Relaxed point defects in Al3Te4Ga (P3m1)

Each is one defect in a periodic cell, named by the atoms that it adds and removes. Nearby atoms may have rearranged, and its site needn't be the most stable one. Unless it was free, the lattice is the bulk crystal's, which may come from another functional.

Al in place of one Te atom (Al22Ga7Te27, charge -1), relaxed in r2SCAN+rVV10:
56
Lattice="8.1503 7.0584 0 -2.0376 10.5875 0 0 0 17.2873" pbc="T T T"
Te 0.02 4.694 1.7
Te 4.097 4.705 1.73
Te 2.059 8.239 1.735
Te 6.151 8.242 1.703
Te 0.004 11.775 1.709
Te 4.097 11.764 1.73
Te 6.133 15.296 1.728
Al 0.01 2.36 3.006
Al 2.042 5.878 2.985
Al 6.126 5.892 2.989
Al 0.008 9.424 2.991
Al 4.1 9.41 2.991
Al 2.041 12.938 2.991
Al 6.13 12.938 2.988
Al 2.039 5.876 5.548
Al 0.015 2.355 5.571
Al 6.126 5.892 5.552
Al 0.008 9.424 5.554
Al 4.094 9.412 5.555
Al 2.042 12.934 5.554
Al 6.13 12.939 5.552
Te 0.018 4.707 6.847
Te 4.095 4.705 6.819
Te 2.055 8.233 6.819
Te 6.135 8.237 6.845
Te 4.098 11.767 6.83
Te 6.134 15.292 6.827
Te 0.022 11.764 6.853
Te 2.008 5.848 10.514
Te 6.072 5.87 10.489
Te -0.031 9.394 10.5
Te 4.043 9.399 10.466
Te 2.001 12.889 10.502
Te 6.092 12.915 10.515
Te -0.038 2.326 10.675
Al 2.029 8.216 11.749
Al 4.059 4.66 11.754
Al 4.057 11.733 11.761
Al 6.082 15.282 11.752
Al -0.016 4.743 11.904
Al 6.006 8.182 11.871
Al 0.027 11.698 11.894
Ga 4.057 4.637 14.236
Ga 2.041 8.215 14.227
Ga 4.09 11.748 14.244
Ga 6.062 15.311 14.23
Ga 0.013 4.7 14.403
Ga 6.069 8.223 14.359
Ga -0.029 11.723 14.388
Al -0.031 2.336 14.993
Te 6.038 5.84 15.511
Te 2.086 5.9 15.523
Te -0.026 9.317 15.507
Te 4.001 9.425 15.53
Te 2.052 12.895 15.521
Te 6.076 12.988 15.498

Al in place of one Te atom (Al22Ga7Te27, charge -3), loosely relaxed in r2SCAN+rVV10:
56
Lattice="8.1503 7.0584 0 -2.0376 10.5875 0 0 0 17.2873" pbc="T T T"
Te 6.201 8.257 1.552
Te 0.026 11.815 1.619
Te 4.105 4.717 1.694
Te 0.025 4.766 1.71
Te 2.067 8.249 1.707
Te 4.123 11.776 1.678
Te 6.143 15.333 1.718
Al 0.017 2.37 2.898
Al 4.144 9.391 2.922
Al 0.039 9.478 2.949
Al 2.072 5.898 2.97
Al 6.102 5.925 2.959
Al 2.093 12.932 2.964
Al 6.102 12.989 2.977
Al 0.015 2.334 5.471
Al 6.118 5.84 5.508
Al 2.063 5.873 5.525
Al 0.035 9.44 5.503
Al 4.125 9.421 5.479
Al 2.102 12.96 5.517
Al 6.084 12.968 5.528
Te 0.007 4.697 6.756
Te 4.089 4.709 6.849
Te 2.094 8.249 6.76
Te 6.158 8.229 6.782
Te 4.103 11.745 6.832
Te 0.036 11.796 6.781
Te 6.163 15.318 6.816
Te 1.971 5.838 10.54
Te 6.076 5.891 10.491
Te -0.041 9.429 10.488
Te 4.058 9.408 10.472
Te 1.977 12.92 10.517
Te 6.116 12.901 10.548
Te -0.04 2.346 10.6
Al 2.019 8.233 11.72
Al 6.087 15.286 11.745
Al 4.06 4.695 11.757
Al 4.043 11.75 11.756
Al 6.064 8.221 11.914
Al -0.028 11.742 11.929
Al -0.016 4.665 12.007
Ga 4.064 4.667 14.233
Ga 2.023 8.223 14.188
Ga 4.063 11.762 14.233
Ga 6.073 15.293 14.221
Ga 6.281 8.365 14.414
Ga -0.269 11.858 14.428
Ga 0.007 4.391 14.524
Te 2.062 5.91 15.477
Te 6.06 5.857 15.465
Te -0.025 9.34 15.456
Te 3.994 9.42 15.467
Te 2.006 12.902 15.467
Te 6.069 12.969 15.469
Al -0.056 2.261 15.825

Te in place of one Ga atom (Al21Ga6Te29, charge +1), relaxed in r2SCAN+rVV10:
56
Lattice="8.1503 7.0584 0 -2.0376 10.5875 0 0 0 17.2873" pbc="T T T"
Te 0.017 11.77 1.7
Te 0.023 4.713 1.751
Te 4.096 4.71 1.751
Te 2.059 8.236 1.756
Te 6.134 8.236 1.762
Te 4.1 11.764 1.76
Te 6.127 15.301 1.771
Al 0.022 2.357 3.008
Al 2.049 5.885 3.024
Al 6.116 5.888 3.034
Al 0.015 9.432 3.01
Al 4.087 9.412 3.027
Al 2.038 12.939 3.004
Al 6.128 12.943 3.027
Al 0.027 2.348 5.575
Al 2.048 5.885 5.586
Al 6.122 5.889 5.593
Al 0.017 9.437 5.576
Al 4.087 9.419 5.589
Al 2.035 12.936 5.571
Al 6.123 12.942 5.588
Te 4.093 4.697 6.85
Te 6.144 15.302 6.846
Te 0.02 4.698 6.852
Te 2.053 8.24 6.853
Te 6.141 8.248 6.855
Te 0.023 11.771 6.88
Te 4.084 11.774 6.855
Te 6.08 5.887 10.32
Te 6.095 12.95 10.332
Te 2.042 5.86 10.385
Te 4.048 9.417 10.352
Te -0.023 9.472 10.618
Te 0.017 2.33 10.66
Te 2.005 12.897 10.667
Al 6.019 15.269 11.641
Al -0.022 4.8 11.676
Al 4.108 4.768 11.703
Al 2.08 8.187 11.668
Al 6.012 8.186 11.666
Al 4.177 11.711 11.688
Al -0.006 11.759 11.954
Ga -0.017 4.885 14.138
Ga 2.072 8.085 14.136
Ga 5.897 8.207 14.133
Ga 5.926 15.298 14.105
Ga 4.187 4.804 14.18
Ga 4.265 11.649 14.16
Te -0.032 11.804 14.729
Te -0.503 2.622 15.46
Te 2.091 5.773 15.499
Te 6.124 5.981 15.545
Te -0.071 8.885 15.498
Te 3.93 9.374 15.519
Te 2.476 13.063 15.481
Te 6.148 13.055 15.52

Te in place of one Ga atom (Al21Ga6Te29, charge -1), relaxed in r2SCAN+rVV10:
56
Lattice="8.1503 7.0584 0 -2.0376 10.5875 0 0 0 17.2873" pbc="T T T"
Te 4.086 4.691 1.744
Te 2.051 8.233 1.728
Te 4.084 11.764 1.747
Te 6.114 15.298 1.744
Te 0.024 4.742 1.784
Te 6.109 8.203 1.789
Te 0.017 11.77 1.763
Al -0.003 2.364 3.006
Al 2.063 5.902 3.025
Al 6.108 5.853 3.039
Al 0.005 9.403 3.005
Al 4.064 9.405 3.012
Al 2.046 12.938 3.031
Al 6.105 12.959 3.017
Al 0.005 2.362 5.564
Al 2.06 5.9 5.577
Al 6.133 5.878 5.591
Al 0.014 9.392 5.571
Al 4.088 9.407 5.567
Al 2.07 12.949 5.59
Al 6.129 12.951 5.574
Te 0.028 4.714 6.843
Te 0.022 11.761 6.827
Te 4.12 11.751 6.848
Te 4.096 4.721 6.86
Te 2.067 8.24 6.867
Te 6.134 8.24 6.85
Te 6.139 15.289 6.873
Te 2.332 13.06 10.16
Te -0.033 2.394 10.344
Te 0.07 9.357 10.365
Te 6.17 5.954 10.549
Te 2.033 5.825 10.611
Te 4.132 9.34 10.554
Te 6.243 12.966 10.583
Al 0.237 11.854 11.138
Al 4.143 4.648 11.741
Al 4.144 11.764 11.661
Al 2.041 8.226 11.815
Al 6.18 15.366 11.799
Al 0.069 4.581 11.934
Al 6.243 8.269 11.877
Te 1.832 2.077 13.503
Ga 4.027 11.727 14.126
Ga 4.115 4.747 14.213
Ga 1.832 8.275 14.277
Ga 6.152 15.444 14.275
Ga -0.158 4.628 14.424
Ga 6.166 8.369 14.383
Te 1.904 12.891 15.308
Te 3.925 9.418 15.424
Te 5.888 13.069 15.449
Te 2.014 5.856 15.453
Te 6.076 5.951 15.511
Te -0.062 9.369 15.658
Te -0.472 2.613 16.055

Te in place of one Ga atom (Al21Ga6Te29, charge -3), loosely relaxed in r2SCAN+rVV10:
56
Lattice="8.1503 7.0584 0 -2.0376 10.5875 0 0 0 17.2873" pbc="T T T"
Te 0.026 4.696 1.688
Te 4.078 4.722 1.743
Te 2.078 8.214 1.731
Te 6.141 8.212 1.677
Te 4.11 11.705 1.737
Te 0.008 11.756 1.75
Te 6.093 15.257 1.726
Al -0.017 2.356 2.976
Al 2.025 5.876 3.001
Al 6.111 5.886 2.989
Al -0.004 9.374 2.962
Al 4.122 9.358 3.004
Al 2.067 12.932 2.966
Al 6.13 12.9 2.977
Al -0.035 2.367 5.54
Al 2.013 5.883 5.542
Al 6.115 5.898 5.531
Al -0.005 9.367 5.523
Al 4.102 9.384 5.55
Al 2.074 12.938 5.524
Al 6.119 12.906 5.531
Te 4.082 4.717 6.79
Te 2.059 8.227 6.826
Te 4.1 11.735 6.826
Te 0.007 11.755 6.752
Te 6.099 15.262 6.8
Te 0.007 4.704 6.856
Te 6.126 8.218 6.868
Te 2.115 13.143 10.041
Te -0.107 9.255 10.089
Te -0.205 2.46 10.338
Te 2.011 5.948 10.673
Te 6.069 5.934 10.696
Te 3.893 9.548 10.763
Te 5.973 12.962 10.794
Al 0.016 11.77 10.921
Al 4.027 4.583 11.822
Al -0.056 4.724 11.818
Al 6.051 8.348 11.849
Al 6.21 15.367 11.839
Al 1.759 8.421 11.887
Al 3.21 11.79 12.152
Te 0.75 11.466 13.273
Ga 0.09 4.541 14.286
Ga 4.145 4.469 14.329
Ga 6.206 8.347 14.302
Ga 1.822 8.255 14.371
Ga 6.334 15.45 14.356
Ga 4.089 11.96 14.462
Te 6.13 5.935 15.396
Te 4.009 9.41 15.424
Te 2.117 5.81 15.463
Te 6.275 12.981 15.471
Te 0.008 2.324 15.625
Te 0.019 9.206 16.006
Te 2.36 13.141 16.055

Te in place of one Ga atom (Al21Ga6Te29, charge -2, atomic moments summing to 0.6 μB), loosely relaxed in r2SCAN+rVV10:
56
Lattice="8.1503 7.0584 0 -2.0376 10.5875 0 0 0 17.2873" pbc="T T T"
Te 0.018 4.697 1.702
Te 4.092 4.704 1.748
Te 2.078 8.223 1.737
Te 6.142 8.225 1.696
Te 4.102 11.738 1.749
Te 0.015 11.764 1.761
Te 6.104 15.276 1.752
Al -0.009 2.36 2.992
Al 2.03 5.873 2.987
Al 6.115 5.894 3.005
Al 0.008 9.391 2.986
Al 4.115 9.379 3.004
Al 2.057 12.934 3.006
Al 6.131 12.919 3
Al 2.029 5.881 5.539
Al -0.001 9.383 5.548
Al -0.02 2.368 5.557
Al 6.123 5.902 5.552
Al 4.098 9.401 5.557
Al 2.069 12.942 5.562
Al 6.122 12.923 5.557
Te 4.088 4.727 6.807
Te 2.06 8.227 6.828
Te 4.104 11.743 6.845
Te 0.01 11.759 6.795
Te 6.11 15.277 6.831
Te 0.018 4.712 6.856
Te 6.128 8.233 6.867
Te 2.118 13.14 10.071
Te -0.095 9.32 10.209
Te -0.203 2.468 10.387
Te 1.968 5.931 10.608
Te 6.074 5.953 10.629
Te 3.905 9.5 10.708
Te 5.948 12.973 10.727
Al 0.02 11.856 11.029
Al 4.03 4.644 11.752
Al -0.101 4.752 11.821
Al 6.157 15.36 11.833
Al 1.821 8.32 11.862
Al 6.041 8.323 11.851
Al 3.377 11.769 12.067
Te 0.859 11.402 13.358
Ga 4.123 4.576 14.249
Ga 0.05 4.563 14.287
Ga 6.169 8.322 14.31
Ga 6.297 15.415 14.345
Ga 1.837 8.243 14.356
Ga 4.165 11.901 14.402
Te 6.109 5.897 15.437
Te 2.097 5.806 15.468
Te 4.003 9.406 15.454
Te 6.246 12.983 15.525
Te 0.033 2.297 15.55
Te 2.166 13.031 15.775
Te -0.002 9.146 15.991

Te in place of one Al atom (Al20Ga7Te29, charge +1), relaxed in r2SCAN+rVV10:
56
Lattice="8.1503 7.0584 0 -2.0376 10.5875 0 0 0 17.2873" pbc="T T T"
Te 4.024 4.626 1.629
Te 2.181 8.159 1.66
Te 0.074 11.698 1.703
Te 4.068 11.758 1.687
Te 6.119 15.279 1.663
Te 0.003 4.595 1.828
Te 6.075 8.214 1.772
Al 6.025 5.747 2.911
Al 1.993 5.809 2.93
Al 0.096 9.261 2.894
Al 6.172 12.909 2.915
Al 4.035 9.472 3.041
Al 2.089 12.955 3.007
Te 0.041 1.068 3.638
Al 6.106 5.84 5.487
Al 2.119 5.924 5.483
Al 0.02 9.373 5.477
Al 6.062 12.987 5.471
Al 4.041 9.492 5.595
Al 2.084 12.988 5.577
Al 0.023 2.412 5.968
Te 0.021 4.834 6.799
Te 2.054 8.242 6.834
Te 6.06 8.195 6.841
Te 6.129 15.327 6.782
Te 4.089 4.732 6.86
Te 0.098 11.718 6.858
Te 4.113 11.822 6.881
Te -0.019 2.361 10.482
Te 2.025 5.885 10.527
Te 6.098 5.877 10.516
Te -0.024 9.405 10.501
Te 4.051 9.425 10.505
Te 2.022 12.942 10.498
Te 6.086 12.947 10.514
Al 6.104 8.241 11.744
Al -0.013 11.763 11.744
Al -0.016 4.706 11.764
Al 4.069 4.695 11.778
Al 2.029 8.245 11.773
Al 4.06 11.769 11.779
Al 6.108 15.295 11.783
Ga -0.013 4.699 14.243
Ga 6.123 8.239 14.218
Ga -0.034 11.761 14.222
Ga 4.05 4.707 14.265
Ga 2.038 8.234 14.255
Ga 4.069 11.767 14.267
Ga 6.107 15.292 14.268
Te -0.024 2.353 15.517
Te 2.002 5.886 15.525
Te 6.082 5.899 15.513
Te -0.009 9.426 15.521
Te 4.082 9.4 15.515
Te 1.984 12.923 15.518
Te 6.098 12.941 15.527

Te in place of one Al atom (Al20Ga7Te29, charge -1), loosely relaxed in r2SCAN+rVV10:
56
Lattice="8.1503 7.0584 0 -2.0376 10.5875 0 0 0 17.2873" pbc="T T T"
Te 5.82 8.093 1.434
Te -0.071 4.756 1.666
Te 0.032 11.706 1.665
Te 4.008 4.62 1.83
Te 1.927 8.19 1.855
Te 4.014 11.823 1.866
Te 6.121 15.34 1.9
Al -0.25 2.254 2.395
Al 6.035 5.923 3.033
Al 4.02 9.39 2.968
Al 1.977 5.802 3.109
Al 6.105 12.944 3.126
Al -0.036 9.489 3.227
Al 1.905 12.908 3.194
Te 0.178 1.406 4.764
Al 4.152 9.432 5.515
Al 6.106 5.871 5.58
Al 2.004 5.747 5.675
Al 6.327 12.899 5.674
Al 0.145 9.543 5.802
Al 1.985 12.817 5.791
Te 6.288 8.299 6.691
Te 2.245 8.138 6.821
Te 4.223 11.749 6.808
Te 6.155 15.324 6.81
Te 4.139 4.665 6.887
Te 0.072 4.703 7.015
Te 0.418 11.561 7.433
Te 6.095 12.944 10.438
Te -0.026 2.349 10.478
Te 2.034 5.883 10.464
Te 6.105 5.899 10.467
Te -0.024 9.384 10.49
Te 4.062 9.418 10.46
Te 2.046 12.969 10.492
Al -0.01 4.715 11.711
Al 4.077 4.727 11.743
Al 2.038 8.226 11.726
Al 6.097 8.242 11.743
Al 0.003 11.759 11.706
Al 4.084 11.775 11.72
Al 6.096 15.274 11.731
Ga -0.01 4.731 14.196
Ga 4.046 4.714 14.214
Ga 2.019 8.227 14.202
Ga 6.084 8.227 14.22
Ga -0.007 11.752 14.185
Ga 4.062 11.778 14.193
Ga 6.093 15.281 14.203
Te -0.021 2.364 15.452
Te 2.008 5.891 15.506
Te 6.084 5.865 15.48
Te -0.031 9.406 15.474
Te 4.029 9.432 15.467
Te 2.005 12.942 15.471
Te 6.084 12.942 15.488

Te in place of one Al atom (Al20Ga7Te29, charge -3), loosely relaxed in r2SCAN+rVV10:
56
Lattice="8.1503 7.0584 0 -2.0376 10.5875 0 0 0 17.2873" pbc="T T T"
Te -0.057 4.885 1.415
Te 0.14 11.606 1.395
Te 6.049 8.189 1.69
Te 3.989 4.648 1.998
Te 2.037 8.229 1.966
Te 4.076 11.791 1.97
Te 6.107 15.309 2.016
Al 0.131 2.416 2.359
Al 1.815 5.756 3.155
Al 6.043 5.939 3.176
Al 4.125 9.405 3.177
Al 0.013 9.574 3.177
Al 1.754 12.818 3.193
Al 6.224 12.852 3.159
Te 0.854 2.746 4.695
Al 1.739 5.625 5.692
Al 6.012 6.033 5.72
Al 4.188 9.323 5.745
Al 1.798 12.729 5.729
Al 6.295 12.834 5.745
Al 0.034 9.586 5.782
Te 3.996 4.611 6.759
Te 2.049 8.128 6.77
Te 4.12 11.77 6.818
Te 6.063 15.317 6.759
Te 6.142 8.231 7.049
Te -0.07 4.952 7.437
Te 0.264 11.545 7.463
Te 2.057 5.893 10.447
Te 6.098 5.893 10.402
Te 4.044 9.439 10.382
Te 2.027 12.974 10.449
Te 6.056 12.953 10.435
Te -0.025 2.358 10.454
Te -0.03 9.373 10.464
Al -0.015 4.736 11.663
Al 4.102 4.729 11.714
Al 2.057 8.247 11.685
Al 6.069 8.245 11.667
Al 0.001 11.755 11.672
Al 4.044 11.766 11.699
Al 6.068 15.288 11.704
Ga -0.016 4.758 14.146
Ga 4.09 4.726 14.181
Ga 2.057 8.247 14.157
Ga 6.062 8.231 14.156
Ga 0.01 11.754 14.152
Ga 4.048 11.751 14.169
Ga 6.068 15.301 14.165
Te -0.03 2.369 15.378
Te 2.027 5.902 15.445
Te -0.022 9.386 15.421
Te 2.02 12.958 15.448
Te 6.061 12.955 15.443
Te 6.091 5.902 15.494
Te 4.048 9.422 15.492

Te in place of one Al atom (Al20Ga7Te29, charge -2, atomic moments summing to 0.6 μB), loosely relaxed in r2SCAN+rVV10:
56
Lattice="8.1503 7.0584 0 -2.0376 10.5875 0 0 0 17.2873" pbc="T T T"
Te 5.897 8.119 1.429
Te 0.144 11.687 1.476
Te -0.019 4.72 1.686
Te 4.054 4.647 1.883
Te 2.005 8.2 1.934
Te 4.074 11.784 1.946
Te 6.135 15.349 1.959
Al -0.073 2.17 2.402
Al 1.987 5.797 3.14
Al 6.075 6.012 3.1
Al 4.138 9.339 3.078
Al 1.898 12.877 3.148
Al -0.023 9.607 3.184
Al 6.175 12.928 3.15
Te 0.097 1.367 4.776
Al 6.095 6.038 5.642
Al 1.946 5.745 5.704
Al 4.187 9.336 5.657
Al 0.035 9.66 5.749
Al 1.917 12.813 5.739
Al 6.326 12.901 5.694
Te 4.111 4.646 6.82
Te 2.066 8.18 6.767
Te 4.179 11.771 6.756
Te 6.13 15.354 6.773
Te 0.028 4.652 7.034
Te 5.982 8.169 7.158
Te 0.382 11.611 7.442
Te 2.037 5.879 10.422
Te 4.04 9.428 10.437
Te 6.094 12.935 10.406
Te -0.016 2.351 10.469
Te 6.104 5.876 10.455
Te -0.029 9.384 10.468
Te 2.047 12.966 10.469
Al -0.005 4.725 11.684
Al 4.07 4.723 11.721
Al 2.033 8.218 11.697
Al 6.086 8.239 11.696
Al 0.01 11.756 11.69
Al 4.083 11.776 11.703
Al 6.096 15.259 11.708
Ga 0 4.74 14.169
Ga 4.055 4.725 14.189
Ga 2.034 8.22 14.171
Ga 6.081 8.222 14.175
Ga 0.006 11.747 14.166
Ga 4.08 11.771 14.172
Ga 6.09 15.267 14.174
Te -0.022 2.362 15.41
Te -0.026 9.386 15.44
Te 2.027 12.951 15.44
Te 2.017 5.893 15.495
Te 6.094 5.869 15.462
Te 4.038 9.424 15.455
Te 6.094 12.937 15.482

One interstitial Ga atom (Al48Ga17Te64, charge +1), relaxed in r2SCAN+rVV10:
129
Lattice="16.3006 0 0 8.1503 14.1167 0 0 0 17.2873" pbc="T T T"
Te 10.198 1.171 1.762
Te 14.264 1.171 1.759
Te 4.082 4.701 1.765
Te 8.156 4.707 1.758
Te 12.231 4.702 1.761
Te 16.306 4.707 1.755
Te 6.122 8.23 1.765
Te 10.191 8.227 1.76
Te 14.273 8.229 1.759
Te 18.343 8.231 1.765
Te 8.157 11.761 1.763
Te 16.307 11.762 1.762
Te 20.383 11.762 1.765
Te 2.025 1.183 1.871
Te 6.133 1.181 1.857
Te 12.232 11.74 1.862
Al 12.233 2.351 3.034
Al 6.121 5.881 3.04
Al 10.195 5.875 3.034
Al 14.269 5.876 3.033
Al 18.345 5.879 3.038
Al 8.156 9.407 3.039
Al 16.309 9.408 3.039
Al 20.384 9.407 3.033
Al 18.348 12.934 3.04
Al 22.42 12.935 3.039
Al 4.084 2.392 3.099
Al 8.225 2.39 3.066
Al 16.232 2.393 3.068
Al 12.232 9.325 3.067
Al 10.158 12.913 3.097
Al 14.307 12.915 3.096
Al 12.233 2.35 5.597
Al 4.083 2.368 5.649
Al 8.168 2.357 5.625
Al 16.289 2.36 5.626
Al 6.119 5.879 5.602
Al 10.192 5.877 5.597
Al 14.27 5.877 5.597
Al 18.344 5.877 5.601
Al 8.157 9.41 5.602
Al 12.232 9.392 5.625
Al 16.307 9.41 5.602
Al 20.383 9.408 5.593
Al 10.181 12.928 5.648
Al 14.285 12.929 5.648
Al 18.343 12.936 5.602
Al 22.422 12.937 5.603
Te 2.032 1.18 6.886
Te 6.126 1.179 6.892
Te 10.202 1.17 6.88
Te 14.259 1.17 6.884
Te 4.081 4.722 6.898
Te 8.156 4.71 6.884
Te 12.23 4.703 6.869
Te 16.304 4.712 6.885
Te 6.117 8.233 6.869
Te 10.186 8.226 6.881
Te 14.276 8.226 6.881
Te 18.346 8.232 6.866
Te 8.142 11.753 6.898
Te 12.232 11.751 6.889
Te 16.321 11.752 6.899
Te 20.381 11.76 6.868
Te 8.158 2.364 10.446
Te 16.283 2.364 10.448
Te 12.219 9.397 10.444
Te 16.295 9.402 10.447
Te 18.344 12.95 10.446
Te 4.07 2.363 10.466
Te 12.22 2.359 10.469
Te 6.116 5.893 10.452
Te 10.183 5.884 10.473
Te 14.257 5.883 10.473
Te 18.322 5.893 10.455
Te 8.143 9.404 10.45
Te 20.368 9.414 10.467
Te 10.18 12.939 10.465
Te 14.265 12.939 10.468
Te 22.397 12.951 10.455
Al 2.017 1.188 11.694
Al 6.123 1.189 11.694
Al 10.182 1.18 11.722
Al 14.256 1.182 11.724
Al 4.069 4.731 11.693
Al 8.142 4.709 11.724
Al 12.218 4.709 11.733
Al 16.295 4.709 11.727
Al 6.107 8.241 11.724
Al 10.179 8.24 11.723
Al 14.257 8.24 11.723
Al 18.329 8.241 11.725
Al 12.221 11.746 11.695
Al 8.128 11.758 11.693
Al 16.317 11.755 11.692
Al 20.368 11.77 11.722
Ga 1.993 1.199 14.162
Ga 6.147 1.2 14.162
Ga 10.181 1.179 14.199
Ga 14.25 1.183 14.2
Ga 8.139 4.71 14.2
Ga 12.211 4.709 14.206
Ga 16.288 4.708 14.204
Ga 4.066 4.823 14.163
Ga 6.099 8.243 14.201
Ga 10.174 8.237 14.2
Ga 14.253 8.236 14.2
Ga 18.327 8.24 14.203
Ga 8.044 11.708 14.165
Ga 12.221 11.716 14.163
Ga 16.4 11.705 14.164
Ga 20.366 11.765 14.199
Te 4.072 2.397 15.387
Te 10.154 12.923 15.395
Te 14.298 12.921 15.384
Te 8.149 2.357 15.484
Te 12.217 2.354 15.478
Te 16.293 2.354 15.485
Te 6.107 5.894 15.482
Te 10.174 5.888 15.477
Te 14.256 5.885 15.477
Te 18.327 5.89 15.485
Te 8.138 9.408 15.487
Te 12.217 9.409 15.486
Te 16.294 9.406 15.489
Te 20.367 9.416 15.476
Te 18.341 12.944 15.484
Te 22.401 12.945 15.479
Ga 12.224 14.115 17.18

One interstitial Al atom (Al49Ga16Te64, charge +2, atomic moments summing to 0.5 μB), relaxed in r2SCAN+rVV10:
129
Lattice="16.3006 0 0 8.1503 14.1167 0 0 0 17.2873" pbc="T T T"
Te 6.122 1.169 1.749
Te 10.181 1.169 1.748
Te 8.151 4.704 1.748
Te 12.229 4.714 1.748
Te 6.105 8.229 1.747
Te 10.199 8.23 1.747
Te 2.007 1.154 1.829
Te 14.298 1.154 1.837
Te 4.074 4.714 1.75
Te 16.301 4.704 1.76
Te 14.268 8.236 1.763
Te 18.339 8.234 1.765
Te 8.152 11.795 1.833
Te 12.224 11.764 1.756
Te 16.303 11.76 1.766
Te 20.379 11.765 1.759
Al 4.149 2.391 3.032
Al 8.152 2.36 3.031
Al 12.155 2.392 3.031
Al 6.122 5.877 3.031
Al 10.182 5.877 3.03
Al 14.264 5.888 3.04
Al 18.34 5.886 3.04
Al 8.152 9.325 3.033
Al 12.232 9.406 3.037
Al 16.305 9.409 3.044
Al 20.375 9.407 3.039
Al 14.27 12.936 3.038
Al 18.336 12.937 3.039
Al 16.306 2.41 3.107
Al 10.239 12.908 3.107
Al 22.368 12.906 3.109
Al 4.074 2.348 5.605
Al 8.152 2.355 5.594
Al 12.231 2.351 5.605
Al 6.117 5.878 5.595
Al 10.184 5.878 5.594
Al 14.262 5.883 5.603
Al 18.342 5.886 5.603
Al 8.154 9.41 5.606
Al 12.228 9.409 5.601
Al 16.304 9.407 5.607
Al 20.377 9.408 5.602
Al 14.267 12.937 5.602
Al 18.337 12.939 5.602
Al 16.303 2.375 5.66
Al 10.211 12.925 5.66
Al 22.396 12.925 5.661
Te 2.043 1.177 6.889
Te 6.113 1.177 6.867
Te 10.192 1.18 6.866
Te 14.259 1.178 6.888
Te 4.079 4.7 6.867
Te 8.151 4.704 6.871
Te 12.222 4.702 6.868
Te 16.302 4.732 6.897
Te 6.118 8.232 6.867
Te 10.187 8.23 6.868
Te 14.261 8.233 6.876
Te 18.343 8.234 6.88
Te 12.249 11.749 6.901
Te 8.153 11.755 6.888
Te 16.302 11.762 6.875
Te 20.354 11.75 6.899
Te 4.094 2.366 10.44
Te 12.198 2.368 10.442
Te 8.148 9.389 10.44
Te 8.149 2.352 10.456
Te 16.298 2.364 10.455
Te 6.109 5.881 10.456
Te 10.189 5.883 10.459
Te 14.261 5.888 10.472
Te 18.336 5.885 10.472
Te 12.224 9.415 10.474
Te 16.299 9.414 10.469
Te 20.374 9.415 10.474
Te 10.191 12.939 10.458
Te 14.26 12.941 10.475
Te 18.337 12.94 10.474
Te 22.404 12.941 10.456
Al 2.054 1.193 11.669
Al 6.115 1.184 11.724
Al 10.179 1.182 11.725
Al 14.238 1.194 11.67
Al 4.078 4.709 11.724
Al 8.148 4.707 11.716
Al 12.219 4.71 11.726
Al 16.297 4.709 11.715
Al 6.112 8.228 11.722
Al 10.184 8.231 11.722
Al 14.264 8.241 11.732
Al 18.333 8.24 11.73
Al 8.145 11.742 11.67
Al 12.22 11.768 11.72
Al 16.298 11.763 11.731
Al 20.376 11.769 11.719
Ga 2.095 1.217 14.14
Ga 14.198 1.216 14.141
Ga 8.146 11.694 14.142
Ga 6.119 1.18 14.202
Ga 10.174 1.182 14.203
Ga 4.079 4.714 14.202
Ga 8.146 4.706 14.193
Ga 12.215 4.716 14.204
Ga 16.294 4.824 14.206
Ga 6.108 8.224 14.199
Ga 10.188 8.227 14.2
Ga 14.274 8.241 14.21
Ga 18.323 8.242 14.207
Ga 12.324 11.708 14.212
Ga 20.272 11.712 14.211
Ga 16.299 11.752 14.208
Te 16.3 2.324 15.408
Te 10.155 12.962 15.408
Te 22.445 12.963 15.414
Te 4.078 2.358 15.49
Te 8.148 2.359 15.483
Te 12.219 2.359 15.49
Te 6.115 5.881 15.482
Te 10.18 5.882 15.482
Te 14.248 5.892 15.505
Te 18.346 5.892 15.497
Te 8.149 9.405 15.489
Te 12.225 9.397 15.499
Te 16.3 9.414 15.499
Te 20.374 9.399 15.494
Te 14.276 12.948 15.499
Te 18.322 12.95 15.5
Al 16.3 0.002 17.175
